Relaxed surfaces of La4AsTe3 (Cmmm)

Miller indices refer to the conventional cell with roughly a = 9.1 Å, b = 12.8 Å, c = 4.5 Å. A slab's termination, or an adsorbate's site, needn't be the most stable one. Unless it was free, the lattice is the bulk crystal's, which may come from another functional.

A (201) slab (4 As, 16 La and 12 Te atoms), relaxed in r2SCAN+rVV10:
32
Lattice="9.0444 0 0 -0.0016 9.0444 0 0 0 25.5086" pbc="T T F"
Te 5.637 1.116 7.701
Te 1.115 5.637 7.701
Te 1.11 1.11 7.876
As 5.661 5.663 7.974
La 7.778 3.493 8.118
La 3.492 7.778 8.118
La 7.793 7.794 8.113
La 3.483 3.483 8.252
La 5.551 1.262 11.059
La 5.544 5.545 11.051
La 1.261 5.551 11.059
As 3.392 3.393 11.201
Te 7.932 3.403 11.23
Te 3.402 7.933 11.23
Te 7.924 7.925 11.212
La 1.248 1.248 11.28
La 3.331 3.332 14.228
As 1.187 1.187 14.308
Te 5.692 1.177 14.278
Te 1.176 5.692 14.278
Te 5.699 5.7 14.297
La 8.073 3.318 14.45
La 3.317 8.074 14.45
La 8.078 8.08 14.458
La 1.097 1.097 17.256
La 5.846 1.087 17.39
La 1.086 5.847 17.39
La 5.83 5.831 17.395
As 7.961 7.962 17.534
Te 3.469 3.47 17.633
Te 7.987 3.464 17.808
Te 3.463 7.988 17.808
